Relaxed structures: P63/mmc Sr(0001) on P21/c Ba2TiO4(001)

6 cells of Sr(0001) on 2 of Ba2TiO4(001), with [1-100] along [010]; the film is strained by +3.4% and −5.0% in the plane and −0.1% along its normal. The learned potential PET-MAD placed the film on the substrate, for up to three pairs of terminations. DFT then relaxed up to 6 Å on each side of the interface, with the rest of the substrate held and the rest of the film rigid, and the same atoms of each slab alone.

The interface (Ba32O64Sr24Ti16), relaxed in r2SCAN+rVV10:
136
Lattice="0 7.6536 0 -12.191 0 0 0 0 48" pbc="T T F"
Ba -12.12 3.525 7.439
Ba -6.025 3.525 7.439
O -7.677 1.701 7.846
O -1.581 1.701 7.846
O -10.683 1.336 7.958
O -4.588 1.336 7.958
O -9.591 3.996 8.457
O -3.496 3.996 8.457
O -6.742 5.918 8.524
O -0.647 5.918 8.524
Ti -9.234 2.198 8.579
Ti -3.138 2.198 8.579
Ba -9.338 6.546 8.649
Ba -3.242 6.546 8.649
Ba -6.311 1.068 10.115
Ba -0.216 1.068 10.115
O -12.187 3.618 10.12
O -6.091 3.618 10.12
Ti -6.415 5.392 10.206
Ti -0.319 5.392 10.206
O -9.06 1.499 10.276
O -2.964 1.499 10.276
O -11.006 6.275 10.774
O -4.91 6.275 10.774
O -7.853 5.856 11.237
O -1.757 5.856 11.237
Ba -9.692 3.822 11.502
Ba -3.596 3.822 11.502
Ba -9.459 0.004 12.574
Ba -3.363 0.004 12.574
O -11.251 2.032 12.696
O -5.156 2.032 12.696
O -8.1 2.486 13.201
O -2.005 2.486 13.201
Ti -6.568 1.687 13.788
Ti -0.472 1.687 13.788
Ba -6.735 5.032 13.862
Ba -0.639 5.032 13.862
O -10.148 5.209 13.883
O -4.052 5.209 13.883
O -6.846 7.57 13.944
O -0.75 7.57 13.944
O -9.563 0.083 15.365
O -3.468 0.083 15.365
O -6.261 2.444 15.426
O -0.166 2.444 15.426
Ba -9.674 2.622 15.447
Ba -3.579 2.622 15.447
Ti -9.841 5.966 15.521
Ti -3.746 5.966 15.521
O -8.309 5.168 16.107
O -2.213 5.168 16.107
O -11.253 5.622 16.612
O -5.158 5.622 16.612
Ba -6.951 7.65 16.734
Ba -0.855 7.65 16.734
Ba -6.724 3.823 17.814
Ba -0.628 3.823 17.814
O -8.517 1.795 17.936
O -2.421 1.795 17.936
O -11.461 1.341 18.44
O -5.365 1.341 18.44
Ti -9.928 2.139 19.027
Ti -3.833 2.139 19.027
O -7.413 6.271 19.122
O -1.317 6.271 19.122
Ba -10.095 6.448 19.101
Ba -4 6.448 19.101
O -10.206 3.91 19.183
O -4.111 3.91 19.183
O -6.828 3.744 20.604
O -0.733 3.744 20.604
Ba -6.939 1.205 20.686
Ba -0.844 1.205 20.686
O -9.622 1.383 20.665
O -3.527 1.383 20.665
Ti -7.106 5.514 20.76
Ti -1.011 5.514 20.76
O -11.67 6.312 21.347
O -5.574 6.312 21.347
O -8.518 5.859 21.851
O -2.423 5.859 21.851
Ba -10.311 3.83 21.973
Ba -4.216 3.83 21.973
Ba -3.985 7.648 23.05
Ba -10.092 0.001 23.063
O -5.796 1.958 23.131
O -11.879 2.173 23.338
O -8.746 2.476 23.641
O -2.644 2.516 23.667
Ti -7.233 1.629 24.195
Ti -1.151 1.73 24.313
Ba -1.216 5.046 24.261
O -10.589 5.254 24.413
O -7.584 7.525 24.44
O -1.365 7.594 24.371
O -4.643 5.179 24.469
Ba -7.457 4.977 24.575
O -4.028 0.118 25.8
O -6.935 2.339 25.82
Ba -10.382 2.706 25.85
O -10.329 0.154 25.858
Ba -4.349 2.675 25.915
O -0.961 2.444 26.003
Ti -10.616 6.045 26.067
Ti -4.465 6.041 26.072
O -0.083 5.542 26.657
O -9.216 5.277 26.94
O -3.148 5.201 27.027
O -5.996 5.755 26.996
Ba -7.686 0.084 27.126
Ba -1.586 7.631 27.102
Sr -1.236 4.001 28.137
Sr -9.275 4.774 29.346
Sr -5.053 5.144 29.253
Sr -11.232 0.875 30.366
Sr -3.266 1.277 30.602
Sr -7.208 1.398 30.716
Sr -11.571 3.969 33.151
Sr -3.459 3.978 33.6
Sr -7.483 4.05 33.631
Sr -9.448 0.144 33.917
Sr -1.3 0.087 33.908
Sr -5.371 0.103 33.962
Sr -11.503 1.581 37.295
Sr -7.439 1.581 37.295
Sr -3.376 1.581 37.295
Sr -9.471 5.408 37.295
Sr -5.407 5.408 37.295
Sr -1.344 5.408 37.295
Sr -9.47 0.131 40.727
Sr -5.407 0.131 40.727
Sr -1.343 0.131 40.727
Sr -11.502 3.957 40.727
Sr -7.438 3.957 40.727
Sr -3.375 3.957 40.727

The strained slab of P63/mmc Sr(0001) alone (Sr24), relaxed in r2SCAN+rVV10:
24
Lattice="0 7.6536 0 -12.191 0 0 0 0 24" pbc="T T F"
Sr -11.583 1.397 6.823
Sr -7.519 1.384 6.811
Sr -3.455 1.392 6.807
Sr -9.548 5.221 6.82
Sr -5.489 5.214 6.814
Sr -1.422 5.226 6.817
Sr -7.512 3.76 10.248
Sr -3.447 3.763 10.25
Sr -9.538 7.594 10.247
Sr -5.474 7.592 10.246
Sr -11.575 3.768 10.252
Sr -1.412 7.591 10.255
Sr -11.582 1.457 13.76
Sr -7.519 1.457 13.76
Sr -3.455 1.457 13.76
Sr -9.551 5.284 13.76
Sr -5.487 5.284 13.76
Sr -1.423 5.284 13.76
Sr -9.55 0.006 17.193
Sr -5.486 0.006 17.193
Sr -1.423 0.006 17.193
Sr -11.582 3.833 17.193
Sr -7.518 3.833 17.193
Sr -3.454 3.833 17.193
